Relaxed crystal structures

ScNi2P2 (I4/mmm), relaxed in r2SCAN:
{"group": "I4/mmm", "cell": {"a": 3.738, "c": 9.235}, "sites": [["Sc", "2a", 0, 0, 0], ["Ni", "4d", 0, 0.5, 0.25], ["P", "4e", 0, 0, 0.3807]]}

Sc2Ni3CuSi4 (P-4m2), relaxed in r2SCAN:
{"group": "P-4m2", "cell": {"a": 3.799, "c": 9.626}, "sites": [["Cu", "1a", 0, 0, 0], ["Ni", "1b", 0.5, 0.5, 0], ["Ni", "1c", 0.5, 0.5, 0.5], ["Ni", "1d", 0, 0, 0.5], ["Sc", "2g", 0, 0.5, 0.2523], ["Si", "2g", 0, 0.5, 0.6267], ["Si", "2g", 0, 0.5, 0.8666]]}

Sc3Ni7Si5 (Fmm2), relaxed in r2SCAN:
{"group": "Fmm2", "cell": {"a": 5.299, "b": 15.855, "c": 9.7}, "sites": [["Sc", "4a", 0, 0, 0], ["Sc", "8c", 0, 0.3357, 0.0031], ["Ni", "8b", 0.25, 0.25, 0.2537], ["Ni", "16e", 0.2456, 0.0817, 0.2549], ["Ni", "4a", 0, 0, 0.4084], ["Si", "4a", 0, 0, 0.6273], ["Si", "8c", 0, 0.3341, 0.3819], ["Si", "8c", 0, 0.3336, 0.6241]]}

Sc2Ni3Si5 (Ibam), relaxed in r2SCAN:
{"group": "Ibam", "cell": {"a": 9.452, "b": 10.674, "c": 5.496}, "sites": [["Sc", "8j", 0.2676, 0.367, 0], ["Ni", "8j", 0.1149, 0.1352, 0], ["Ni", "4b", 0.5, 0, 0.25], ["Si", "4a", 0, 0, 0.25], ["Si", "8g", 0, 0.2678, 0.25], ["Si", "8j", 0.3435, 0.105, 0]]}

Sc2CoNi2Si5 (Ibam), relaxed in r2SCAN:
{"group": "Ibam", "cell": {"a": 9.435, "b": 10.684, "c": 5.452}, "sites": [["Sc", "8j", 0.2676, 0.3654, 0], ["Ni", "8j", 0.1149, 0.1363, 0], ["Co", "4b", 0.5, 0, 0.25], ["Si", "4a", 0, 0, 0.25], ["Si", "8g", 0, 0.2707, 0.25], ["Si", "8j", 0.3435, 0.1005, 0]]}

Sc2Ni2CuSi5 (Ibam), relaxed in r2SCAN:
{"group": "Ibam", "cell": {"a": 9.886, "b": 10.594, "c": 5.401}, "sites": [["Sc", "8j", 0.2573, 0.374, 0], ["Ni", "8j", 0.126, 0.1303, 0], ["Cu", "4b", 0.5, 0, 0.25], ["Si", "4a", 0, 0, 0.25], ["Si", "8g", 0, 0.2532, 0.25], ["Si", "8j", 0.3468, 0.1188, 0]]}

Sc2CoNi3Si4 (P-4m2), relaxed in r2SCAN:
{"group": "P-4m2", "cell": {"a": 3.797, "c": 9.505}, "sites": [["Co", "1a", 0, 0, 0], ["Ni", "1b", 0.5, 0.5, 0], ["Ni", "1c", 0.5, 0.5, 0.5], ["Ni", "1d", 0, 0, 0.5], ["Sc", "2g", 0, 0.5, 0.2474], ["Si", "2g", 0, 0.5, 0.6273], ["Si", "2g", 0, 0.5, 0.8731]]}

Sc2Ni3GaSi4 (Ibam), relaxed in r2SCAN:
{"group": "Ibam", "cell": {"a": 9.489, "b": 10.83, "c": 5.504}, "sites": [["Sc", "8j", 0.2654, 0.3639, 0], ["Ni", "8j", 0.1183, 0.1447, 0], ["Ni", "4b", 0.5, 0, 0.25], ["Ga", "4a", 0, 0, 0.25], ["Si", "8g", 0, 0.2709, 0.25], ["Si", "8j", 0.3421, 0.1019, 0]]}

Sc2Ni3GeSi4 (Ibam), relaxed in r2SCAN:
{"group": "Ibam", "cell": {"a": 9.418, "b": 10.836, "c": 5.549}, "sites": [["Sc", "8j", 0.2675, 0.3649, 0], ["Ni", "8j", 0.114, 0.1423, 0], ["Ni", "4b", 0.5, 0, 0.25], ["Ge", "4a", 0, 0, 0.25], ["Si", "8g", 0, 0.2736, 0.25], ["Si", "8j", 0.3419, 0.1032, 0]]}

Sc3Ni4Si4 (Immm), relaxed in r2SCAN:
{"group": "Immm", "cell": {"a": 12.578, "b": 6.435, "c": 3.831}, "sites": [["Sc", "2d", 0.5, 0, 0.5], ["Sc", "4e", 0.1261, 0, 0], ["Ni", "8n", 0.3229, 0.1964, 0], ["Si", "4f", 0.2199, 0.5, 0], ["Si", "4h", 0, 0.1895, 0.5]]}
